Relaxed structures: Ta(110) on Ti-ended Ti3AlC2(0001) (312 MAX structure)

The metal film is strained to fit the substrate, and the learned potential PET-MAD placed it. DFT then relaxed the substrate's upper half and the film's two nearest planes, with the rest of the film rigid.

The substrate's slab alone (16 Al, 32 C and 48 Ti atoms), relaxed in r2SCAN+rVV10:
96
Lattice="4.5959 -2.6534 0 6.1278 10.6137 0 0 0 37.0423" pbc="T T F"
Al 0 0 5.5
Al 3.064 0 5.5
Al 1.532 2.653 5.5
Al 4.596 2.653 5.5
Al 3.064 5.307 5.5
Al 6.128 5.307 5.5
Al 4.596 7.96 5.5
Al 7.66 7.96 5.5
Ti 3.064 -1.769 7.735
Ti 1.532 0.884 7.735
Ti 4.596 0.884 7.735
Ti 3.064 3.538 7.735
Ti 6.128 3.538 7.735
Ti 4.596 6.191 7.735
Ti 7.66 6.191 7.735
Ti 6.128 8.845 7.735
C 1.532 -0.884 8.824
C 4.596 -0.884 8.824
C 3.064 1.769 8.824
C 6.128 1.769 8.824
C 4.596 4.422 8.824
C 7.66 4.422 8.824
C 6.128 7.076 8.824
C 9.192 7.076 8.824
Ti 0 0 10.103
Ti 3.064 0 10.103
Ti 1.532 2.653 10.103
Ti 4.596 2.653 10.103
Ti 3.064 5.307 10.103
Ti 6.128 5.307 10.103
Ti 4.596 7.96 10.103
Ti 7.66 7.96 10.103
C 3.064 -1.769 11.401
C 1.532 0.884 11.401
C 4.596 0.884 11.401
C 3.064 3.538 11.401
C 6.128 3.538 11.401
C 4.596 6.191 11.401
C 7.66 6.191 11.401
C 6.128 8.845 11.401
Ti 1.532 -0.884 12.473
Ti 4.596 -0.884 12.473
Ti 3.064 1.769 12.473
Ti 6.128 1.769 12.473
Ti 4.596 4.423 12.473
Ti 7.66 4.422 12.473
Ti 6.128 7.076 12.473
Ti 9.192 7.076 12.473
Al 0 0 14.757
Al 3.064 0 14.757
Al 1.532 2.653 14.757
Al 4.596 2.653 14.757
Al 3.064 5.307 14.757
Al 6.128 5.307 14.757
Al 4.596 7.96 14.757
Al 7.66 7.96 14.757
Ti 1.532 -0.884 17.043
Ti 4.595 -0.884 17.043
Ti 3.064 1.769 17.043
Ti 6.128 1.769 17.043
Ti 4.596 4.423 17.043
Ti 7.66 4.423 17.043
Ti 6.128 7.076 17.043
Ti 9.191 7.076 17.043
C 3.064 -1.769 18.118
C 1.532 0.885 18.118
C 4.596 0.885 18.118
C 3.064 3.538 18.118
C 6.128 3.538 18.118
C 4.596 6.192 18.118
C 7.66 6.192 18.118
C 6.128 8.845 18.118
Ti 0 0 19.396
Ti 3.064 0 19.396
Ti 1.532 2.654 19.396
Ti 4.596 2.654 19.396
Ti 3.064 5.307 19.396
Ti 6.128 5.307 19.396
Ti 4.596 7.961 19.396
Ti 7.66 7.961 19.396
C 1.532 -0.884 20.725
C 4.596 -0.884 20.725
C 3.064 1.769 20.725
C 6.128 1.769 20.725
C 4.596 4.423 20.725
C 7.66 4.422 20.725
C 6.128 7.076 20.725
C 9.192 7.076 20.725
Ti 3.064 -1.769 21.748
Ti 1.532 0.884 21.748
Ti 4.596 0.884 21.748
Ti 3.064 3.538 21.748
Ti 6.128 3.538 21.748
Ti 4.596 6.191 21.748
Ti 7.66 6.191 21.748
Ti 6.128 8.845 21.748

The strained film alone (36 Ta atoms), relaxed in r2SCAN+rVV10:
36
Lattice="4.5959 -2.6534 0 6.1278 10.6137 0 0 0 37.0423" pbc="T T F"
Ta 3.955 -1.257 23.944
Ta 2.082 1.396 23.944
Ta 4.806 1.396 23.944
Ta 2.933 4.05 23.944
Ta 5.657 4.05 23.944
Ta 8.38 4.05 23.944
Ta 6.508 6.703 23.944
Ta 9.231 6.703 23.944
Ta 7.359 9.356 23.944
Ta 0.292 0.068 26.278
Ta 3.016 0.068 26.278
Ta 5.739 0.068 26.278
Ta 3.867 2.722 26.278
Ta 6.591 2.722 26.278
Ta 4.718 5.375 26.278
Ta 7.442 5.375 26.278
Ta 5.569 8.029 26.278
Ta 8.293 8.029 26.278
Ta 3.949 -1.26 28.647
Ta 2.077 1.393 28.647
Ta 4.8 1.393 28.647
Ta 2.928 4.047 28.647
Ta 5.652 4.047 28.647
Ta 8.375 4.047 28.647
Ta 6.503 6.7 28.647
Ta 9.226 6.7 28.647
Ta 7.354 9.354 28.647
Ta 0.29 0.067 30.978
Ta 3.013 0.067 30.978
Ta 5.737 0.067 30.978
Ta 3.864 2.72 30.978
Ta 6.588 2.72 30.978
Ta 4.715 5.374 30.978
Ta 7.439 5.374 30.978
Ta 5.566 8.027 30.978
Ta 8.29 8.027 30.978
